Relaxed crystal structures

LiGaGeSe4 (I-4), relaxed in r2SCAN+rVV10:
{"group": "I-4", "cell": {"a": 5.877, "c": 10.044}, "sites": [["Ge", "2a", 0, 0, 0], ["Ga", "2c", 0, 0.5, 0.25], ["Li", "2d", 0, 0.5, 0.75], ["Se", "8g", 0.2378, 0.2572, 0.116]]}

LiInGeSe4 (I-4), relaxed in r2SCAN+rVV10:
{"group": "I-4", "cell": {"a": 6.034, "c": 10.285}, "sites": [["Ge", "2a", 0, 0, 0], ["In", "2c", 0, 0.5, 0.25], ["Li", "2d", 0, 0.5, 0.75], ["Se", "8g", 0.2458, 0.2385, 0.1111]]}

NaMgGeSe3 (C2/m), relaxed in r2SCAN+rVV10:
{"group": "C2/m", "cell": {"a": 6.63, "b": 11.582, "c": 7.819, "beta": 106.61}, "sites": [["Mg", "4g", 0, 0.3324, 0], ["Na", "4h", 0, 0.1748, 0.5], ["Ge", "4i", 0.0527, 0, 0.1569], ["Se", "4i", 0.738, 0, 0.2407], ["Se", "8j", 0.2488, 0.1719, 0.2265]]}

NaCaGeTeSe2 (C2/m), relaxed in r2SCAN+rVV10:
{"group": "C2/m", "cell": {"a": 7.193, "b": 12.166, "c": 7.909, "beta": 103.81}, "sites": [["Ca", "4g", 0, 0.3299, 0], ["Na", "4h", 0, 0.2015, 0.5], ["Ge", "4i", 0.0501, 0, 0.1571], ["Te", "4i", 0.7476, 0, 0.2768], ["Se", "8j", 0.2295, 0.1639, 0.2314]]}

Na3ScGe2Se6 (C2), relaxed in r2SCAN+rVV10:
{"group": "C2", "cell": {"a": 6.797, "b": 11.853, "c": 7.846, "beta": 107.43}, "sites": [["Sc", "2a", 0, 0.333, 0], ["Na", "2a", 0, 0.6646, 0], ["Na", "2b", 0, 0.1685, 0.5], ["Na", "2b", 0, 0.8133, 0.5], ["Ge", "4c", 0.0543, -0.0032, 0.1576], ["Se", "4c", 0.753, 0.9816, 0.2469], ["Se", "4c", 0.2208, 0.1732, 0.232], ["Se", "4c", 0.2754, 0.8405, 0.2363]]}

Na3ScGe2Se6 (P312), relaxed in r2SCAN+rVV10:
{"group": "P312", "cell": {"a": 6.781, "c": 7.486}, "sites": [["Sc", "1d", "1/3", "2/3", 0.5], ["Na", "1f", "2/3", "1/3", 0.5], ["Na", "1c", "1/3", "2/3", 0], ["Na", "1e", "2/3", "1/3", 0], ["Ge", "2g", 0, 0, 0.3406], ["Se", "6l", 0.3242, 0.9747, 0.2643]]}

Na3ScGe2Se6 (P-31c), relaxed in r2SCAN+rVV10:
{"group": "P-31c", "cell": {"a": 6.794, "c": 14.848}, "sites": [["Sc", "2c", "1/3", "2/3", 0.25], ["Na", "2d", "2/3", "1/3", 0.25], ["Na", "4f", "1/3", "2/3", 0.9872], ["Ge", "4e", 0, 0, 0.1696], ["Se", "12i", 0.3189, 0.9672, 0.1303]]}

NaMgScGe2Se6 (P312), relaxed in r2SCAN+rVV10:
{"group": "P312", "cell": {"a": 6.61, "c": 7.367}, "sites": [["Sc", "1d", "1/3", "2/3", 0.5], ["Mg", "1f", "2/3", "1/3", 0.5], ["Na", "1e", "2/3", "1/3", 0], ["Ge", "2g", 0, 0, 0.3401], ["Se", "6l", 0.3422, 0.991, 0.2653]]}

NaYMgGe2Se6 (P312), relaxed in r2SCAN+rVV10:
{"group": "P312", "cell": {"a": 6.731, "c": 7.485}, "sites": [["Y", "1d", "1/3", "2/3", 0.5], ["Mg", "1f", "2/3", "1/3", 0.5], ["Na", "1e", "2/3", "1/3", 0], ["Ge", "2g", 0, 0, 0.3415], ["Se", "6l", 0.3432, 0.0073, 0.2633]]}

KYMgGe2Se6 (P312), relaxed in r2SCAN+rVV10:
{"group": "P312", "cell": {"a": 6.733, "c": 8.508}, "sites": [["Y", "1d", "1/3", "2/3", 0.5], ["Mg", "1f", "2/3", "1/3", 0.5], ["K", "1e", "2/3", "1/3", 0], ["Ge", "2g", 0, 0, 0.361], ["Se", "6l", 0.3436, 0.0085, 0.292]]}
